Relaxed structures: P63/mmc Ti(0001) on F-43m AlSb(110)

15 cells of Ti(0001) on 4 of AlSb(110), with [11-20] along [1-10]; the film is strained by −0.8% and −2.8% in the plane and +1.1% along its normal. The learned potential PET-MAD placed the film on the substrate, for up to three pairs of terminations. DFT then relaxed up to 6 Å on each side of the interface, with the rest of the substrate held and the rest of the film rigid, and the same atoms of each slab alone.

The interface (Al44Sb44Ti75), relaxed in r2SCAN+rVV10:
163
Lattice="-8.7189 0 0 -4.3594 -12.3304 0 0 0 48" pbc="T T F"
Sb -10.903 -10.596 7.286
Sb -6.543 -10.596 7.286
Sb -6.543 -4.431 7.286
Sb -2.184 -4.431 7.286
Al -8.726 -11.844 8.096
Al -4.366 -11.844 8.096
Al -8.726 -5.679 8.096
Al -4.366 -5.679 8.096
Al -10.896 -9.275 9.614
Al -6.537 -9.275 9.614
Al -6.537 -3.109 9.614
Al -2.177 -3.109 9.614
Sb -8.717 -7.724 9.752
Sb -4.357 -7.724 9.752
Sb -8.717 -1.559 9.752
Sb -4.357 -1.559 9.752
Al -8.72 -12.31 11.912
Al -4.36 -12.31 11.912
Sb -10.897 -10.76 11.867
Sb -6.538 -10.76 11.867
Al -8.72 -6.145 11.912
Al -4.36 -6.145 11.912
Sb -6.538 -4.595 11.867
Sb -2.178 -4.595 11.867
Al -10.899 -9.248 14.069
Al -6.539 -9.248 14.069
Sb -8.719 -7.707 14.069
Sb -4.359 -7.707 14.069
Al -6.539 -3.083 14.069
Al -2.18 -3.083 14.069
Sb -8.719 -1.541 14.069
Sb -4.359 -1.541 14.069
Sb -10.899 -10.789 16.249
Sb -6.539 -10.789 16.249
Al -8.719 -6.165 16.249
Al -4.359 -6.165 16.249
Sb -6.539 -4.624 16.249
Sb -2.18 -4.624 16.249
Al -4.359 0 16.249
Al 0 0 16.249
Al -10.899 -9.248 18.429
Al -6.539 -9.248 18.429
Sb -8.719 -7.707 18.429
Sb -4.359 -7.707 18.429
Al -6.539 -3.083 18.429
Al -2.18 -3.083 18.429
Sb -8.719 -1.541 18.429
Sb -4.359 -1.541 18.429
Sb -10.899 -10.789 20.608
Sb -6.539 -10.789 20.608
Al -8.719 -6.165 20.608
Al -4.359 -6.165 20.608
Sb -6.539 -4.624 20.608
Sb -2.18 -4.624 20.608
Al -4.359 0 20.608
Al 0 0 20.608
Al -10.899 -9.248 22.788
Al -6.539 -9.248 22.788
Sb -8.719 -7.707 22.788
Sb -4.359 -7.707 22.788
Al -6.539 -3.083 22.788
Al -2.18 -3.083 22.788
Sb -8.719 -1.541 22.788
Sb -4.359 -1.541 22.788
Al -4.366 -12.293 24.945
Al -8.739 -12.217 24.877
Sb -6.546 -4.739 24.877
Sb -6.547 -10.751 24.975
Sb -10.926 -10.707 25.01
Al -8.739 -6.233 25.011
Al -4.356 -6.228 25.007
Sb -2.187 -4.662 24.974
Al -6.422 -3.046 26.863
Sb -8.654 -1.603 27.034
Sb -4.313 -1.463 26.975
Al -2.18 -3.066 27.108
Al -10.867 -9.154 27.211
Sb -4.443 -7.734 27.245
Al -6.567 -9.357 27.258
Sb -8.663 -7.627 27.306
Sb -6.421 -11.103 29.337
Al -8.518 -0.282 29.33
Sb -10.652 -10.74 29.36
Sb -2.276 -4.447 29.384
Sb -6.14 -3.957 29.356
Al -5.352 -1.146 29.395
Al -8.685 -5.953 29.455
Al -5.177 -6.87 29.678
Ti -8.373 -2.529 31.285
Ti -4.055 -9.891 31.351
Ti -2.627 -7.367 31.411
Ti -8.415 -12.167 31.476
Ti -4.166 -4.918 31.492
Ti -2.621 -2.397 31.47
Ti -6.884 -9.656 31.63
Ti -6.993 -5.16 31.571
Ti -6.961 -0.108 31.558
Ti -8.361 -7.407 31.748
Ti -5.446 -2.378 31.696
Ti -1.092 -0.049 31.703
Ti -9.905 -9.713 31.791
Ti -9.761 -5.058 31.787
Ti -5.401 -7.378 32.107
Ti -7.038 -3.272 33.714
Ti -1.114 -3.142 33.737
Ti -11.394 -10.742 33.8
Ti -8.315 -10.651 33.848
Ti -5.462 -10.568 33.798
Ti -2.721 -5.788 33.814
Ti -8.316 -0.883 33.837
Ti -2.671 -0.796 33.803
Ti -3.86 -8.314 33.913
Ti -9.872 -8.046 33.91
Ti -3.915 -3.271 33.863
Ti -5.443 -0.684 33.882
Ti -7.013 -8.214 34.023
Ti -8.295 -5.743 33.996
Ti -5.475 -5.539 33.985
Ti -11.273 -12.322 36.24
Ti -8.367 -12.322 36.24
Ti -5.461 -12.322 36.24
Ti -9.82 -9.856 36.24
Ti -6.914 -9.856 36.24
Ti -4.007 -9.856 36.24
Ti -11.273 -7.39 36.24
Ti -8.367 -7.39 36.24
Ti -5.461 -7.39 36.24
Ti -9.82 -4.924 36.24
Ti -6.914 -4.924 36.24
Ti -4.007 -4.924 36.24
Ti -8.367 -2.458 36.24
Ti -5.46 -2.458 36.24
Ti -2.554 -2.458 36.24
Ti -11.279 -10.635 38.624
Ti -8.373 -10.635 38.624
Ti -5.466 -10.635 38.624
Ti -9.826 -8.169 38.624
Ti -6.919 -8.169 38.624
Ti -4.013 -8.169 38.624
Ti -8.373 -5.703 38.624
Ti -5.466 -5.703 38.624
Ti -2.56 -5.703 38.624
Ti -9.826 -3.237 38.624
Ti -6.919 -3.237 38.624
Ti -4.013 -3.237 38.624
Ti -8.373 -0.77 38.624
Ti -5.466 -0.77 38.624
Ti -2.56 -0.77 38.624
Ti -11.28 -12.312 40.818
Ti -8.373 -12.312 40.818
Ti -5.467 -12.312 40.818
Ti -9.826 -9.846 40.818
Ti -6.92 -9.846 40.818
Ti -4.014 -9.846 40.818
Ti -11.28 -7.38 40.818
Ti -8.373 -7.38 40.818
Ti -5.467 -7.38 40.818
Ti -9.826 -4.913 40.818
Ti -6.92 -4.913 40.818
Ti -4.014 -4.913 40.818
Ti -8.373 -2.447 40.818
Ti -5.467 -2.447 40.818
Ti -2.561 -2.447 40.818

The strained slab of P63/mmc Ti(0001) alone (Ti75), relaxed in r2SCAN+rVV10:
75
Lattice="-8.7189 0 0 -4.3594 -12.3304 0 0 0 22.4" pbc="T T F"
Ti -9.736 -9.871 6.627
Ti -6.831 -9.871 6.625
Ti -3.925 -9.868 6.629
Ti -11.191 -7.404 6.625
Ti -8.287 -7.403 6.629
Ti -5.378 -7.402 6.626
Ti -9.738 -4.937 6.625
Ti -6.834 -4.937 6.623
Ti -3.928 -4.937 6.63
Ti -8.286 -2.471 6.627
Ti -5.38 -2.472 6.626
Ti -2.474 -2.472 6.625
Ti -6.832 -0.004 6.624
Ti -3.926 -0.005 6.627
Ti -1.019 -0.005 6.627
Ti -11.192 -10.646 8.807
Ti -8.285 -10.645 8.808
Ti -5.38 -10.646 8.808
Ti -9.741 -8.181 8.808
Ti -6.832 -8.181 8.805
Ti -3.927 -8.178 8.809
Ti -8.286 -5.713 8.808
Ti -5.383 -5.713 8.808
Ti -2.473 -5.714 8.806
Ti -9.741 -3.248 8.807
Ti -6.833 -3.249 8.806
Ti -3.927 -3.246 8.808
Ti -8.285 -0.781 8.808
Ti -5.38 -0.781 8.806
Ti -2.473 -0.782 8.806
Ti -11.185 -12.328 11.2
Ti -8.279 -12.328 11.2
Ti -5.373 -12.328 11.2
Ti -9.732 -9.862 11.2
Ti -6.826 -9.862 11.2
Ti -3.92 -9.862 11.2
Ti -11.185 -7.396 11.2
Ti -8.279 -7.396 11.2
Ti -5.373 -7.396 11.2
Ti -9.732 -4.93 11.2
Ti -6.826 -4.93 11.2
Ti -3.92 -4.93 11.2
Ti -8.279 -2.464 11.2
Ti -5.373 -2.464 11.2
Ti -2.466 -2.464 11.2
Ti -11.191 -10.641 13.584
Ti -8.285 -10.641 13.584
Ti -5.378 -10.641 13.584
Ti -9.738 -8.175 13.584
Ti -6.832 -8.175 13.584
Ti -3.925 -8.175 13.584
Ti -8.285 -5.709 13.584
Ti -5.378 -5.709 13.584
Ti -2.472 -5.709 13.584
Ti -9.738 -3.243 13.584
Ti -6.832 -3.243 13.584
Ti -3.925 -3.243 13.584
Ti -8.285 -0.777 13.584
Ti -5.378 -0.777 13.584
Ti -2.472 -0.777 13.584
Ti -11.192 -12.318 15.778
Ti -8.285 -12.318 15.778
Ti -5.379 -12.318 15.778
Ti -9.739 -9.852 15.778
Ti -6.832 -9.852 15.778
Ti -3.926 -9.852 15.778
Ti -11.192 -7.386 15.778
Ti -8.285 -7.386 15.778
Ti -5.379 -7.386 15.778
Ti -9.739 -4.92 15.778
Ti -6.832 -4.92 15.778
Ti -3.926 -4.92 15.778
Ti -8.285 -2.454 15.778
Ti -5.379 -2.454 15.778
Ti -2.473 -2.454 15.778
